Relaxed surfaces of HgZn11S16Ga4Cl4 (P-4)

Miller indices refer to the conventional cell with roughly a = 5.4 Å, c = 26.2 Å. A slab's termination, or an adsorbate's site, needn't be the most stable one. Unless it was free, the lattice is the bulk crystal's, which may come from another functional.

A (001) slab (4 Cl, 4 Ga, 1 Hg, 16 S and 11 Zn atoms), relaxed in r2SCAN+rVV10:
36
Lattice="5.3868 0 0 0 5.3868 0 0 0 37.7062" pbc="T T F"
Cl 4.038 1.271 7.028
Cl 1.349 4.116 7.028
Ga 0 0 8.076
S 1.356 1.397 9.39
S 4.031 3.99 9.39
Zn 2.693 0 10.614
Ga 0 2.693 10.616
S 4.042 1.38 12.032
S 1.345 4.007 12.032
Zn 0 0 13.329
Zn 2.693 2.693 13.396
S 1.337 1.322 14.701
S 4.05 4.065 14.701
Zn 0 2.693 16.028
Zn 2.693 0 16.05
S 3.957 1.437 17.364
S 1.43 3.95 17.364
Hg 0 0 18.853
Zn 2.693 2.693 18.853
S 1.437 1.43 20.342
S 3.95 3.957 20.342
Zn 2.693 0 21.678
Zn 0 2.693 21.656
S 4.065 1.337 23.006
S 1.322 4.05 23.006
Zn 2.693 2.693 24.31
Zn 0 0 24.377
S 1.38 1.345 25.674
S 4.007 4.042 25.674
Ga 2.693 0 27.091
Zn 0 2.693 27.093
S 3.99 1.356 28.316
S 1.397 4.031 28.316
Ga 0 0 29.63
Cl 1.271 1.349 30.678
Cl 4.116 4.038 30.678

A (001) slab (8 Cl, 8 Ga, 2 Hg, 32 S and 22 Zn atoms), relaxed in r2SCAN+rVV10 with the first 38 atoms held:
72
Lattice="5.3868 0 0 0 5.3868 0 0 0 63.8226" pbc="T T F"
Hg 0 0 18.853
Zn 2.693 2.693 18.853
S 1.437 1.429 20.342
S 3.95 3.957 20.342
Zn 2.693 0 21.678
Zn 0 2.693 21.656
S 4.065 1.337 23.005
S 1.322 4.05 23.005
Zn 2.693 2.693 24.309
Zn 0 0 24.376
S 1.38 1.345 25.673
S 4.007 4.042 25.673
Ga 2.693 0 27.088
Zn 0 2.693 27.091
S 3.99 1.357 28.313
S 1.397 4.03 28.313
Ga 0 0 29.623
Cl 1.285 1.368 30.636
Cl 4.102 4.019 30.636
Cl 4.019 1.285 33.186
Cl 1.368 4.102 33.186
Ga 0 0 34.2
S 1.357 1.397 35.51
S 4.03 3.99 35.51
Zn 2.693 0 36.731
Ga 0 2.693 36.734
S 4.042 1.38 38.15
S 1.345 4.007 38.15
Zn 0 0 39.447
Zn 2.693 2.693 39.513
S 1.337 1.322 40.818
S 4.05 4.065 40.818
Zn 0 2.693 42.144
Zn 2.693 0 42.167
S 3.957 1.437 43.481
S 1.429 3.95 43.481
Hg 0 0 44.97
Zn 2.693 2.693 44.97
Cl 4.038 1.271 7.028
Cl 1.349 4.116 7.028
Ga 0 0 8.076
S 1.356 1.397 9.39
S 4.031 3.99 9.39
Zn 2.693 0 10.614
Ga 0 2.693 10.616
S 4.042 1.38 12.032
S 1.345 4.007 12.032
Zn 0 0 13.329
Zn 2.693 2.693 13.396
S 1.337 1.322 14.701
S 4.05 4.065 14.701
Zn 0 2.693 16.028
Zn 2.693 0 16.05
S 3.957 1.437 17.364
S 1.43 3.95 17.364
S 1.437 1.43 46.458
S 3.95 3.957 46.458
Zn 2.693 0 47.795
Zn 0 2.693 47.773
S 4.065 1.337 49.122
S 1.322 4.05 49.122
Zn 2.693 2.693 50.427
Zn 0 0 50.493
S 1.38 1.345 51.79
S 4.007 4.042 51.79
Ga 2.693 0 53.207
Zn 0 2.693 53.209
S 3.99 1.356 54.432
S 1.397 4.031 54.432
Ga 0 0 55.746
Cl 1.271 1.349 56.795
Cl 4.116 4.038 56.795
